Relaxed point defects in AgMg2GaTe4 (I-42m)

Each is one defect in a periodic cell, named by the atoms that it adds and removes. Nearby atoms may have rearranged, and its site needn't be the most stable one. Unless it was free, the lattice is the bulk crystal's, which may come from another functional.

One interstitial K atom (Ag6Ga6KMg12Te24, charge +1), relaxed in r2SCAN+rVV10:
49
Lattice="3.2016 -9.6048 -6.1992 3.2016 9.6048 -6.1992 9.6048 -3.2016 6.1992" pbc="T T T"
Ag 6.429 0.026 -12.305
Mg 6.427 -3.156 -9.301
Mg 9.495 0.139 -9.104
Te 7.921 -4.844 -7.702
Te 4.895 -1.492 -7.718
Te 11.317 -1.529 -7.686
Te 4.815 4.789 -7.672
Te 7.854 1.638 -7.58
Ga 6.32 6.345 -6.265
Ga 6.315 -6.275 -6.203
Ag 9.602 -3.181 -6.225
Ga 6.356 0.016 -6.153
Ag 9.636 3.235 -6.133
Te 7.818 -7.762 -4.656
Te 4.822 -4.787 -4.694
Te 11.278 -4.841 -4.703
Te 7.951 -1.499 -4.722
Te 14.33 -1.501 -4.69
Te 11.27 1.514 -4.677
Te 7.977 4.943 -4.676
Te 4.949 7.97 -4.659
Te 4.88 1.557 -4.625
Mg 3.033 0.094 -3.201
Mg 3.201 -6.38 -3.123
Mg 9.621 -6.343 -3.093
Mg 6.462 -3.184 -3.141
Mg 12.814 -3.178 -3.096
Mg 9.632 -0.049 -3.082
Mg 6.437 3.276 -3.098
Mg 9.822 6.231 -2.876
Te 4.566 -1.705 -1.74
Te 11.1 -8.073 -1.533
Te 8.05 -4.728 -1.494
Te 11.134 -1.715 -1.467
Te 8.139 1.717 -1.543
Te 1.657 1.698 -1.426
Te 11.268 4.591 -1.32
Ag 5.697 0.735 -0.85
Ag 12.828 -6.417 -0.12
Ga 9.615 -9.574 0.016
Ga 9.656 -3.306 0.007
Ag 12.749 -0.052 0.072
Ga 9.601 3.156 0.114
Te 11.183 -4.842 1.449
K 5.232 -1.312 1.376
Te 11.145 1.651 1.586
Te 8.294 -1.847 1.652
Mg 9.632 -6.438 3.088
Mg 9.623 -0.002 3.165

One interstitial K atom (Ag6Ga6KMg12Te24, charge -1), relaxed in r2SCAN+rVV10:
49
Lattice="3.2016 -9.6048 -6.1992 3.2016 9.6048 -6.1992 9.6048 -3.2016 6.1992" pbc="T T T"
Ag 6.33 -0.081 -12.245
Mg 9.594 -0.06 -9.279
Mg 6.417 3.148 -9.296
Mg 6.505 -3.364 -9.169
Te 4.928 -1.527 -7.81
Te 4.879 4.899 -7.798
Te 11.332 -1.573 -7.728
Te 7.93 1.485 -7.678
Te 8.071 -4.944 -7.565
Ag 3.385 -3.261 -6.305
Ag 9.668 -3.128 -6.209
Ga 12.819 -0.064 -6.177
Ga 6.36 -0.043 -6.2
Ga 6.349 6.399 -6.221
Ga 6.528 -6.419 -6.084
Ag 9.436 3.091 -5.981
Te 7.88 -1.576 -4.751
Te 4.794 1.505 -4.813
Te 4.919 -4.914 -4.653
Te 11.312 1.472 -4.699
Te 8.009 -7.959 -4.553
Te 14.283 -1.591 -4.623
Te 7.805 4.909 -4.647
Te 4.844 7.852 -4.638
Te 10.874 -4.613 -4.258
Mg 9.498 -0.001 -3.184
Mg 6.285 3.115 -3.168
Mg 6.423 -3.208 -3.063
Mg 3.156 0.031 -3.135
Mg 12.676 -3.145 -2.945
Mg 9.362 -6.238 -2.686
Te 11.518 5.04 -1.972
Te 8.128 1.796 -1.736
Te 4.642 -1.702 -1.571
Te 11.049 -1.505 -1.468
Te 11.163 -8.127 -1.427
Te 7.827 -4.622 -1.152
Te 1.81 1.514 -1.217
Ag 6.372 0.05 -0.379
Ag 12.846 0.076 -0.092
Ga 9.607 -3.072 0.035
Ga 10.012 3.756 0.021
Te 11.281 -4.679 1.281
Te 8.089 -1.478 1.467
K 8.168 1.85 1.451
Te 11.364 1.429 1.759
Mg 9.765 -6.363 2.858
Mg 6.439 -3.134 2.93
Mg 9.833 -0.206 3.35

One interstitial K atom (Ag6Ga6KMg12Te24, atomic moments summing to 0.6 μB), relaxed in r2SCAN+rVV10:
49
Lattice="3.2016 -9.6048 -6.1992 3.2016 9.6048 -6.1992 9.6048 -3.2016 6.1992" pbc="T T T"
Mg 6.433 -3.119 -9.236
Mg 9.464 0.135 -9.08
Te 4.72 4.723 -7.77
Te 7.937 -4.88 -7.703
Te 4.856 -1.481 -7.662
Te 11.34 -1.523 -7.717
Te 7.846 1.688 -7.583
Ag 9.64 -3.206 -6.275
Ga 6.312 6.274 -6.291
Ga 6.33 -6.293 -6.192
Ga 6.356 0.062 -6.161
Ag 3.297 -9.564 -6.069
Te 7.993 -1.482 -4.793
Te 4.837 -4.798 -4.685
Te 11.292 -4.847 -4.7
Te 14.322 -1.528 -4.722
Te 11.252 1.508 -4.719
Te 4.894 1.645 -4.673
Te 7.822 -7.794 -4.638
Te 4.906 8.004 -4.558
Te 8.067 4.849 -4.511
Mg 3.07 0.147 -3.266
Mg 6.469 -3.109 -3.19
Mg 3.164 -6.385 -3.148
Mg 9.611 -6.337 -3.094
Mg 12.816 -3.174 -3.088
Mg 9.622 -0.034 -3.101
Mg 12.804 3.154 -3.139
Mg 6.515 3.197 -3.019
Mg 9.852 6.195 -2.846
Te 4.612 -1.606 -1.866
Te 11.097 -8.061 -1.526
Te 8.018 -4.705 -1.526
Te 11.098 -1.723 -1.489
Te 8.185 1.64 -1.428
Te 1.668 1.703 -1.444
Te 11.339 4.594 -1.278
Ag 5.693 0.73 -0.837
Ag 12.801 -6.424 -0.06
Ga 9.61 -9.585 0.01
Ga 9.608 -3.289 -0.004
Ag 12.688 -0.037 0.033
Ag 6.435 -6.339 0.077
Ga 9.659 3.168 0.13
K 5.125 -1.428 1.309
Te 11.141 -4.805 1.452
Te 8.247 -1.821 1.648
Te 11.172 1.664 1.633
Mg 9.611 0.001 3.164
